Relaxed structures from a DFT study of one Sn atom on free-standing graphene with a divacancy whose 4 rim atoms are replaced by O

They can include metastable forms and reference structures, such as a clean host or a free molecule. Learned potentials proposed many of the starting structures, and made any amorphous part.

A slab (C66O4Sn), relaxed in r2SCAN+rVV10:
71
Lattice="14.7285 0 0 -7.3642 12.7552 0 0 0 14" pbc="T T F"
O -0.535 1.829 5.711
O 5.537 12.347 5.696
O 1.884 0.425 5.784
C 4.301 0.383 5.804
C 6.773 0.366 5.811
C 9.246 0.352 5.826
C 1.873 1.8 5.811
C 4.327 1.804 5.821
C 6.79 1.782 5.823
C 9.266 1.77 5.833
C 0.658 2.502 5.807
C 3.094 2.51 5.829
C 5.555 2.494 5.829
C 8.027 2.483 5.83
C 10.507 2.465 5.849
C 0.66 3.915 5.838
C 3.099 3.92 5.846
C 5.559 3.913 5.84
C 8.023 3.9 5.836
C 10.488 3.888 5.839
C -0.572 4.635 5.826
C 4.333 4.621 5.848
C 6.789 4.613 5.839
C 9.252 4.604 5.833
C 11.707 4.614 5.838
C -3.037 6.038 5.822
C -0.586 6.045 5.82
C 1.867 6.045 5.844
C 4.327 6.034 5.849
C 6.78 6.027 5.837
C 9.241 6.027 5.825
C 3.094 6.746 5.845
C 5.553 6.735 5.842
C 8.007 6.74 5.826
C 10.458 6.75 5.817
C -1.82 6.758 5.817
C 0.64 6.755 5.826
C 7.99 8.149 5.814
C -4.282 8.173 5.806
C -1.831 8.18 5.808
C 0.631 8.168 5.815
C 3.087 8.159 5.835
C 5.544 8.154 5.834
C -3.069 8.897 5.802
C -0.604 8.88 5.806
C 1.859 8.866 5.817
C 4.321 8.861 5.835
C 6.762 8.863 5.817
C 9.208 8.881 5.801
C -5.559 10.281 5.787
C -3.097 10.32 5.795
C -0.611 10.294 5.802
C 1.86 10.283 5.805
C 4.329 10.269 5.819
C 6.767 10.277 5.797
C -4.359 11.049 5.788
C -1.851 11.007 5.799
C 0.626 10.995 5.805
C 3.089 10.976 5.807
C 5.551 10.977 5.79
O 7.963 10.954 5.773
C -1.83 12.42 5.804
C 0.642 12.409 5.811
C 3.104 12.385 5.839
C -4.294 12.471 5.792
C 11.722 0.297 5.906
C 11.779 1.731 5.854
C 12.992 2.498 5.917
C -1.785 3.917 5.854
C 1.876 4.625 5.85
Sn 12.139 1.512 8.304

A slab (C66O4Sn), relaxed in r2SCAN+rVV10:
71
Lattice="14.7285 0 0 -7.3642 12.7552 0 0 0 14" pbc="T T F"
O 1.862 0.409 5.579
O -0.58 1.82 5.578
C 11.683 0.302 5.676
C 4.273 0.369 5.705
C 6.747 0.357 5.708
C 9.22 0.354 5.694
C 11.744 1.725 5.681
C 4.296 1.796 5.708
C 6.762 1.776 5.708
C 9.238 1.765 5.702
C 3.073 2.497 5.745
C 5.526 2.488 5.708
C 7.994 2.478 5.709
C 10.483 2.454 5.699
C 12.942 2.494 5.675
C -1.82 3.887 5.705
C 0.623 3.912 5.739
C 3.072 3.911 5.726
C 5.53 3.904 5.713
C 7.99 3.894 5.711
C 10.458 3.878 5.709
C -0.596 4.621 5.701
C 1.847 4.618 5.722
C 4.302 4.611 5.711
C 6.758 4.605 5.712
C 9.219 4.599 5.711
C 11.67 4.6 5.714
C -3.068 6.024 5.709
C -0.613 6.032 5.696
C 1.839 6.033 5.7
C 4.296 6.027 5.701
C 6.75 6.02 5.706
C 9.21 6.017 5.708
C -1.846 6.746 5.698
C 0.612 6.743 5.696
C 3.068 6.736 5.695
C 5.524 6.729 5.698
C 7.975 6.734 5.703
C 10.431 6.738 5.705
C 5.515 8.146 5.688
C 7.959 8.143 5.693
C -4.307 8.164 5.695
C -1.855 8.164 5.694
C 0.605 8.158 5.691
C 3.061 8.151 5.687
C -3.094 8.885 5.693
C -0.626 8.868 5.691
C 1.835 8.858 5.686
C 4.294 8.852 5.683
C 6.736 8.858 5.686
C 9.182 8.875 5.688
C -5.584 10.271 5.677
C -3.12 10.308 5.689
C -0.63 10.286 5.693
C 1.84 10.275 5.685
C 4.3 10.265 5.679
C 6.739 10.275 5.679
O 7.942 10.948 5.672
C -4.382 11.035 5.676
C -1.874 10.998 5.697
C 0.602 10.987 5.692
C 3.069 10.966 5.681
C 5.525 10.975 5.676
C -1.855 12.408 5.709
C 0.617 12.405 5.698
C 3.091 12.392 5.683
O 5.507 12.354 5.67
C -4.315 12.458 5.673
C 1.841 1.771 5.774
C 0.609 2.483 5.771
Sn 1.224 2.118 8.422

A slab (C66O4Sn), relaxed in r2SCAN+rVV10:
71
Lattice="14.7285 0 0 -7.3642 12.7552 0 0 0 14" pbc="T T F"
C 11.673 0.303 5.703
O 1.852 0.411 5.678
C 4.267 0.369 5.69
C 6.742 0.356 5.692
C 9.214 0.352 5.694
C 11.739 1.724 5.701
C 1.838 1.789 5.688
C 4.291 1.795 5.684
C 6.756 1.773 5.688
C 9.232 1.762 5.691
C 0.628 2.489 5.706
C 3.063 2.498 5.683
C 5.519 2.485 5.684
C 7.989 2.475 5.688
C 10.478 2.453 5.693
C 12.936 2.492 5.712
C -1.823 3.885 5.706
C 0.623 3.904 5.701
C 3.066 3.91 5.685
C 5.524 3.903 5.682
C 7.985 3.892 5.686
C 10.453 3.876 5.693
C -0.6 4.618 5.709
C 1.844 4.615 5.69
C 4.298 4.61 5.683
C 6.753 4.603 5.683
C 9.214 4.597 5.689
C 11.666 4.597 5.697
C -3.072 6.022 5.698
C -0.617 6.027 5.704
C 1.834 6.032 5.691
C 4.291 6.025 5.683
C 6.745 6.018 5.682
C 9.205 6.015 5.689
C -1.852 6.743 5.702
C 0.609 6.74 5.698
C 3.063 6.734 5.687
C 5.52 6.726 5.682
C 7.971 6.731 5.685
C 10.426 6.737 5.694
C 3.056 8.149 5.69
C 5.51 8.143 5.684
C 7.954 8.14 5.684
C -4.312 8.162 5.695
C -1.861 8.162 5.701
C 0.6 8.155 5.699
C 4.289 8.849 5.687
C -3.1 8.883 5.698
C -0.632 8.867 5.701
C 1.83 8.856 5.696
C 6.731 8.853 5.682
C 9.177 8.873 5.689
C -5.59 10.269 5.687
C -3.127 10.307 5.696
C -0.636 10.283 5.699
C 1.835 10.274 5.699
C 4.294 10.262 5.694
C 6.733 10.269 5.683
O 7.934 10.944 5.671
C -4.389 11.036 5.692
C -1.88 10.996 5.697
C 0.597 10.985 5.699
C 3.064 10.964 5.7
C 5.521 10.966 5.696
C -1.862 12.407 5.694
C 0.612 12.403 5.695
C 3.087 12.39 5.698
O 5.507 12.352 5.728
C -4.325 12.459 5.689
O -0.579 1.807 5.753
Sn 14.226 0.345 8.329

A slab (C66O4Sn), relaxed in r2SCAN+rVV10:
71
Lattice="14.7285 0 0 -7.3642 12.7552 0 0 0 14" pbc="T T F"
C 11.672 0.299 5.679
C 4.258 0.367 5.722
C 6.734 0.355 5.7
C 9.208 0.351 5.692
C 11.734 1.722 5.688
O -0.588 1.816 5.688
C 1.824 1.797 5.731
C 4.281 1.794 5.727
C 6.748 1.773 5.707
C 9.226 1.762 5.695
C 0.612 2.492 5.695
C 3.052 2.497 5.716
C 5.51 2.483 5.714
C 7.981 2.474 5.7
C 10.472 2.451 5.692
C 12.935 2.49 5.689
C -1.831 3.885 5.686
C 0.614 3.908 5.681
C 3.058 3.91 5.693
C 5.516 3.902 5.701
C 7.977 3.891 5.697
C 10.446 3.875 5.692
C -0.608 4.619 5.679
C 1.836 4.616 5.683
C 4.29 4.61 5.692
C 6.745 4.602 5.695
C 9.206 4.596 5.692
C 11.658 4.596 5.687
C -3.08 6.021 5.684
C -0.624 6.028 5.678
C 1.827 6.033 5.678
C 4.284 6.024 5.683
C 6.737 6.017 5.687
C 9.198 6.014 5.687
C -1.859 6.743 5.68
C 0.602 6.74 5.676
C 3.056 6.734 5.679
C 5.512 6.726 5.683
C 7.963 6.731 5.684
C 10.418 6.735 5.684
C 3.049 8.149 5.677
C 5.503 8.144 5.678
C 7.947 8.139 5.677
C -4.319 8.159 5.682
C -1.867 8.161 5.68
C 0.593 8.155 5.678
C 4.281 8.849 5.677
C -3.106 8.881 5.682
C -0.638 8.866 5.681
C 1.823 8.856 5.678
C 6.724 8.855 5.675
C 9.17 8.871 5.677
C -5.593 10.264 5.679
C -3.132 10.304 5.69
C -0.643 10.283 5.687
C 1.828 10.274 5.68
C 4.287 10.262 5.674
C 6.724 10.271 5.669
O 7.929 10.946 5.665
C -4.393 11.031 5.7
C -1.886 10.995 5.693
C 0.59 10.985 5.686
C 3.057 10.964 5.678
C 5.512 10.971 5.669
O 5.494 12.35 5.658
C -1.869 12.406 5.701
C 0.604 12.402 5.693
C 3.08 12.389 5.684
C -4.326 12.45 5.736
O 1.835 0.407 5.822
Sn -6.576 12.685 8.342

A slab (C66O4Sn), relaxed in r2SCAN+rVV10:
71
Lattice="14.7285 0 0 -7.3642 12.7552 0 0 0 14" pbc="T T F"
O 1.947 0.409 5.94
C 4.327 0.356 5.925
C 4.352 1.784 5.86
C 6.784 1.767 5.928
C 3.145 2.497 5.902
C 5.563 2.485 5.882
C 5.545 3.906 5.915
C 6.774 0.345 5.98
C 1.941 1.806 6.022
C 7.998 2.479 5.976
C 3.092 3.903 6.009
C 7.994 3.899 5.989
C 4.316 4.614 5.974
C 6.768 4.614 5.958
C 6.759 6.031 6.018
C -4.252 12.44 5.981
C -1.816 12.389 5.985
C 9.22 0.349 6.132
C 9.222 1.761 6.082
C 9.217 4.609 6.086
C 4.308 6.026 6.05
C 9.213 6.027 6.094
C 3.073 6.716 6.129
C 5.534 6.735 6.056
C 7.983 6.745 6.065
C -4.291 8.16 6.149
C 5.527 8.154 6.128
C 7.97 8.156 6.113
C 6.746 8.869 6.145
C 9.2 8.879 6.138
C -5.553 10.273 6.141
C -3.089 10.288 6.102
C -0.608 10.261 6.131
C -4.344 11.023 6.077
C -1.844 10.978 6.072
C 0.618 10.969 6.129
C 0.632 12.389 6.071
C 10.434 2.467 6.227
C 10.435 3.89 6.212
C 1.845 4.567 6.191
C -3.063 6.016 6.243
C 1.847 5.995 6.2
C 10.439 6.736 6.154
C -1.834 8.136 6.222
C 0.617 8.123 6.218
C 3.071 8.137 6.164
C -0.608 8.841 6.201
C 1.844 8.836 6.188
C -3.07 8.865 6.162
C 4.302 8.853 6.177
C 1.852 10.258 6.181
C 6.748 10.29 6.223
C 3.075 10.962 6.23
O 7.96 10.959 6.187
C 11.66 4.596 6.322
C -1.83 6.713 6.301
C 0.621 6.699 6.271
C 4.309 10.27 6.256
C 5.538 10.985 6.325
C 3.086 12.39 6.255
C 11.636 0.335 6.444
C 0.737 2.36 6.384
C 0.643 3.812 6.401
C -0.6 5.974 6.376
C 11.635 1.752 6.533
C -0.593 4.549 6.538
O 5.503 12.39 6.503
C -1.87 3.89 6.632
C 12.682 2.553 7.087
Sn 0.109 0.785 7.804
O 13.309 2.098 8.14

A slab (C66O4Sn), relaxed in r2SCAN+rVV10:
71
Lattice="14.7285 0 0 -7.3642 12.7552 0 0 0 14" pbc="T T F"
Sn 14.09 1.011 5.967
C 0.812 2.521 6.405
O 1.953 0.457 6.665
C 1.978 1.866 6.681
C 0.676 3.887 6.802
C -4.283 12.467 6.942
C 3.157 2.524 7.009
C -0.58 4.557 7.033
C 1.872 4.614 7.027
C 4.301 0.372 7.082
C 4.345 1.8 7.124
C 3.112 3.93 7.087
C -0.606 5.983 7.11
C -3.12 10.301 7.141
C -4.379 11.044 7.075
C -1.818 3.846 7.238
C 4.325 4.628 7.232
C 11.672 4.576 7.232
C -3.069 6.004 7.174
C 1.849 6.023 7.17
C -1.842 6.714 7.159
C 0.613 6.716 7.151
C 10.431 6.733 7.204
C -1.856 8.14 7.178
C 0.598 8.132 7.229
C -4.31 8.162 7.183
C -0.631 8.846 7.217
C -3.094 8.874 7.166
C 9.181 8.888 7.221
C -5.583 10.287 7.182
C -1.874 10.986 7.194
C -1.849 12.399 7.209
C 6.742 0.349 7.305
C 6.764 1.772 7.315
C 5.552 2.494 7.252
C 5.546 3.913 7.28
C 7.988 3.899 7.344
C 10.443 3.876 7.336
C 6.767 4.617 7.325
C 9.216 4.604 7.32
C 4.308 6.037 7.289
C 6.756 6.034 7.324
C 9.208 6.024 7.269
C 3.07 6.73 7.273
C 5.531 6.741 7.333
C 7.978 6.748 7.296
C 3.054 8.141 7.338
C 7.957 8.159 7.286
C 1.823 8.839 7.322
C 6.732 8.873 7.341
C -0.639 10.265 7.254
C 0.586 10.969 7.347
O 7.933 10.974 7.292
C 9.199 1.756 7.421
C 7.98 2.479 7.362
C 10.425 2.451 7.432
C 5.515 8.157 7.364
C 4.283 8.847 7.396
C 1.82 10.255 7.395
C 6.723 10.292 7.382
C 0.596 12.388 7.375
C 9.184 0.342 7.454
C 4.276 10.254 7.483
C 3.04 10.948 7.494
C 5.498 10.964 7.521
C 3.042 12.373 7.542
C 11.605 0.302 7.645
C 11.643 1.724 7.568
C 12.873 2.463 7.629
O 5.444 12.337 7.714
O -0.807 1.791 8.033

A slab (C66O4Sn), relaxed in r2SCAN+rVV10:
71
Lattice="14.7285 0 0 -7.3642 12.7552 0 0 0 14" pbc="T T F"
O 5.843 12.173 5.935
C 5.627 10.904 6.229
O 7.98 10.841 6.316
C 6.791 10.137 6.367
C 5.516 8.117 6.643
C 6.766 8.77 6.565
C -5.56 10.223 6.591
C 4.346 10.297 6.594
C 7.984 8.088 6.664
C 9.202 8.834 6.681
C 4.313 8.867 6.664
C -4.382 11.018 6.744
C 4.283 6.016 6.826
C 6.738 6.002 6.803
C 3.067 6.743 6.833
C 5.512 6.709 6.753
C 7.976 6.699 6.782
C -4.293 8.148 6.809
C 3.079 8.164 6.78
C -3.084 8.88 6.829
C 1.856 8.882 6.814
C -3.113 10.302 6.809
O 1.831 0.39 6.95
C 4.252 0.358 6.897
C 6.735 0.359 6.93
C 4.265 1.784 6.93
C 5.495 2.478 6.931
C 3.046 3.901 6.939
C 5.502 3.894 6.905
C 4.279 4.602 6.889
C 6.734 4.595 6.888
C 1.835 6.04 6.904
C 9.206 6.009 6.876
C 10.43 6.734 6.884
C -1.845 6.756 6.943
C 0.617 6.756 6.911
C -1.844 8.171 6.882
C 0.623 8.176 6.863
C -0.612 8.879 6.874
C -0.615 10.293 6.882
C 1.879 10.307 6.857
C -1.869 10.997 6.864
C 0.623 11.001 6.909
C 3.122 11.016 6.865
C -4.336 12.44 6.853
C -1.866 12.406 6.888
C 0.615 12.417 6.945
C 9.212 0.37 7.045
C 1.805 1.773 7.008
C 6.734 1.774 6.955
C 3.036 2.487 6.953
C 7.963 2.482 7.001
C 7.965 3.895 6.954
C 1.83 4.617 6.964
C 9.194 4.606 6.957
C -3.07 6.037 6.965
C -0.611 6.043 6.976
C 9.202 1.784 7.082
C 0.606 2.487 7.129
C 10.425 2.506 7.149
C -1.846 3.922 7.133
C 0.606 3.908 7.064
C 10.427 3.911 7.052
C -0.609 4.635 7.065
C 11.647 4.626 7.057
C 3.102 12.434 7.155
O -0.637 1.842 7.324
C 12.859 2.552 7.281
C 11.652 1.797 7.353
C 11.618 0.399 7.532
Sn 6.236 12.421 8.065

A slab (C66O4Sn), relaxed in r2SCAN+rVV10:
71
Lattice="14.7285 0 0 -7.3642 12.7552 0 0 0 14" pbc="T T F"
O 5.751 11.394 5.801
Sn 13.13 0.64 5.883
C 5.613 10.682 6.909
C 4.33 10.217 7.377
O 7.963 10.835 7.361
C 3.114 10.999 7.437
C 11.695 0.457 7.514
C 6.768 10.15 7.493
C 3.129 12.452 7.543
C 1.874 10.309 7.645
C -5.578 10.244 7.697
C 0.624 11.011 7.735
O 1.834 0.411 7.837
C 9.235 0.374 7.792
C 1.848 8.888 7.791
C 4.3 8.854 7.785
C -3.117 10.32 7.836
C -0.616 10.306 7.809
C -4.386 11.038 7.759
C -1.869 11.013 7.823
C -1.86 12.423 7.841
C 0.626 12.427 7.791
C -4.334 12.462 7.802
C 4.259 0.378 7.865
C 6.746 0.372 7.874
C 1.812 1.793 7.943
C 11.673 1.812 7.934
C 0.616 8.188 7.894
C 3.064 8.167 7.894
C 6.744 8.823 7.933
C -3.091 8.901 7.931
C -0.619 8.893 7.874
C 9.186 8.867 7.932
O -0.628 1.827 7.989
C 4.274 1.801 7.961
C 6.744 1.785 7.984
C 9.219 1.786 7.978
C 0.602 2.499 8.001
C 3.042 2.503 7.993
C 5.504 2.492 8.028
C 12.885 2.555 8.049
C 1.831 6.052 8.047
C 0.614 6.772 8.008
C 3.061 6.754 8.035
C 5.509 8.138 7.974
C 7.965 8.135 8.044
C -4.303 8.177 8.021
C -1.85 8.189 7.96
C 7.976 2.489 8.053
C 10.438 2.515 8.078
C -1.838 3.935 8.134
C 0.607 3.919 8.063
C 3.05 3.916 8.061
C 5.509 3.908 8.114
C 1.831 4.629 8.066
C 4.284 4.617 8.106
C -0.606 4.652 8.108
C 4.282 6.033 8.102
C -3.072 6.058 8.138
C -0.613 6.061 8.069
C 5.51 6.733 8.116
C -1.849 6.775 8.061
C 10.425 6.762 8.135
C 7.972 3.906 8.161
C 10.431 3.925 8.182
C 6.739 4.611 8.172
C 9.196 4.626 8.199
C 11.651 4.641 8.171
C 6.737 6.026 8.18
C 9.2 6.039 8.187
C 7.967 6.736 8.164

A slab (C66O4Sn), relaxed in r2SCAN+rVV10:
71
Lattice="14.7285 0 0 -7.3642 12.7552 0 0 0 14" pbc="T T F"
Sn 13.922 0.066 5.659
O 5.527 12.349 8.177
C 9.23 0.35 8.3
C 11.687 0.305 8.264
O 1.867 0.406 8.341
C 4.282 0.366 8.317
C 6.757 0.353 8.308
C 11.755 1.725 8.3
O -0.568 1.809 8.335
C 1.849 1.784 8.331
C 4.305 1.792 8.322
C 6.771 1.771 8.314
C 9.248 1.76 8.307
C 0.638 2.485 8.332
C 3.075 2.494 8.327
C 5.534 2.482 8.32
C 8.004 2.473 8.314
C 10.493 2.452 8.311
C 12.954 2.492 8.322
C -1.809 3.884 8.325
C 0.638 3.9 8.327
C 3.08 3.906 8.325
C 5.538 3.9 8.324
C 8 3.89 8.32
C 10.468 3.875 8.319
C -0.585 4.616 8.325
C 1.858 4.612 8.325
C 4.313 4.607 8.325
C 6.768 4.6 8.324
C 9.229 4.595 8.321
C 11.68 4.596 8.319
C -3.057 6.02 8.317
C -0.601 6.025 8.319
C 1.849 6.03 8.32
C 4.306 6.021 8.323
C 6.76 6.015 8.325
C 9.221 6.013 8.321
C -1.836 6.742 8.315
C 0.624 6.738 8.316
C 3.078 6.731 8.319
C 5.534 6.723 8.324
C 7.986 6.728 8.324
C 10.441 6.735 8.317
C 3.071 8.146 8.311
C 5.525 8.14 8.319
C 7.97 8.137 8.322
C -4.297 8.159 8.313
C -1.845 8.16 8.309
C 0.616 8.154 8.307
C 4.304 8.846 8.309
C 6.747 8.848 8.321
C -3.084 8.881 8.309
C -0.616 8.865 8.304
C 1.846 8.854 8.301
C 9.193 8.87 8.315
C -5.574 10.266 8.312
C -3.111 10.305 8.309
C -0.62 10.281 8.301
C 1.851 10.272 8.288
C 4.31 10.259 8.285
C 6.75 10.264 8.306
O 7.949 10.94 8.314
C -4.373 11.033 8.313
C -1.864 10.994 8.306
C 0.613 10.983 8.295
C 3.08 10.962 8.274
C 5.538 10.959 8.27
C -1.846 12.404 8.309
C 0.628 12.401 8.301
C 3.104 12.388 8.279
C -4.311 12.457 8.321

A slab (C66O4Sn), relaxed in r2SCAN+rVV10:
71
Lattice="14.7285 0 0 -7.3642 12.7552 0 0 0 14" pbc="T T F"
O -0.777 1.778 5.969
C 11.629 0.285 6.338
O 5.468 12.32 6.268
C 11.667 1.709 6.41
C 12.899 2.448 6.363
C 3.066 12.357 6.449
C 9.208 0.327 6.537
C 10.448 2.436 6.543
C 4.3 10.238 6.53
C 3.064 10.933 6.515
C 5.522 10.949 6.48
C 9.222 1.741 6.56
C 8.003 2.464 6.627
C 8.011 3.884 6.645
C 10.468 3.862 6.642
C 4.306 8.832 6.632
C 1.844 10.24 6.63
C 6.747 10.277 6.625
C 0.62 12.373 6.633
C 6.766 0.334 6.711
C 6.788 1.756 6.694
C 5.569 3.898 6.747
C 6.79 4.602 6.683
C 9.24 4.589 6.663
C 6.78 6.019 6.686
C 9.232 6.009 6.723
C 5.555 6.726 6.694
C 8.002 6.733 6.704
C 3.078 8.127 6.704
C 5.538 8.142 6.66
C 7.982 8.145 6.719
C 1.847 8.824 6.718
C 6.756 8.858 6.671
C 0.61 10.954 6.676
O 7.957 10.959 6.713
C 5.576 2.479 6.776
C -1.794 3.83 6.759
C 4.349 4.613 6.812
C 11.696 4.56 6.758
C -3.046 5.988 6.828
C 4.332 6.023 6.753
C 3.095 6.716 6.776
C 10.455 6.718 6.796
C -4.286 8.147 6.829
C 0.623 8.117 6.813
C -0.607 8.831 6.821
C 9.206 8.873 6.789
C -5.558 10.272 6.832
C -0.614 10.25 6.779
C -1.85 10.971 6.838
C -1.824 12.384 6.821
C 4.37 1.785 6.921
C -0.583 5.967 6.918
C 1.873 6.008 6.88
C -1.818 6.697 6.861
C 0.637 6.701 6.892
C -1.832 8.124 6.851
C -3.07 8.858 6.859
C -3.096 10.286 6.89
C 4.327 0.356 6.955
C 3.183 2.51 7.045
C 3.137 3.916 6.967
C -0.557 4.54 6.985
C 1.895 4.599 7.022
C -4.355 11.028 6.952
C -4.258 12.451 7.093
C 0.697 3.87 7.229
O 1.978 0.439 7.372
C 2.002 1.85 7.361
C 0.831 2.502 7.622
Sn 14.104 0.99 8.031

A slab (C66O4Sn), relaxed in r2SCAN+rVV10:
71
Lattice="14.7285 0 0 -7.3642 12.7552 0 0 0 14" pbc="T T F"
Sn 14.232 0.683 5.658
O -0.592 1.812 8.171
C 11.658 0.308 8.324
O 1.84 0.418 8.306
C 4.253 0.376 8.309
C 6.727 0.363 8.316
C 9.199 0.359 8.321
C 11.722 1.73 8.303
C 1.825 1.795 8.299
C 4.277 1.802 8.318
C 6.742 1.781 8.324
C 9.217 1.769 8.324
C 0.617 2.497 8.263
C 3.05 2.505 8.315
C 5.506 2.492 8.324
C 7.974 2.483 8.327
C 10.462 2.459 8.316
C 12.918 2.498 8.263
C -1.838 3.89 8.277
C 0.609 3.91 8.277
C 3.052 3.917 8.313
C 5.51 3.91 8.328
C 7.97 3.899 8.329
C 10.438 3.883 8.314
C -0.614 4.624 8.267
C 1.83 4.622 8.301
C 4.284 4.618 8.323
C 6.739 4.611 8.331
C 9.2 4.604 8.322
C 11.651 4.604 8.302
C -3.087 6.028 8.301
C -0.631 6.033 8.28
C 1.82 6.039 8.302
C 4.277 6.033 8.323
C 6.731 6.026 8.331
C 9.191 6.023 8.322
C -1.866 6.75 8.29
C 0.594 6.747 8.291
C 3.048 6.742 8.315
C 5.506 6.734 8.329
C 7.956 6.739 8.328
C 10.412 6.744 8.311
C 7.94 8.149 8.327
C -4.327 8.169 8.309
C -1.875 8.169 8.295
C 0.586 8.162 8.298
C 3.042 8.156 8.316
C 5.496 8.152 8.329
C -3.114 8.89 8.302
C -0.646 8.873 8.296
C 1.816 8.863 8.309
C 4.274 8.857 8.324
C 6.717 8.863 8.331
C 9.163 8.881 8.319
C -5.604 10.277 8.32
C -3.141 10.314 8.303
C -0.65 10.29 8.303
C 1.821 10.281 8.314
C 4.28 10.27 8.327
C 6.718 10.279 8.333
C -4.403 11.043 8.308
C -1.894 11.003 8.304
C 0.582 10.992 8.31
C 3.049 10.971 8.323
C 5.506 10.978 8.333
O 7.921 10.953 8.342
C -1.876 12.414 8.309
C 0.597 12.41 8.316
C 3.071 12.397 8.325
O 5.488 12.359 8.335
C -4.338 12.467 8.306
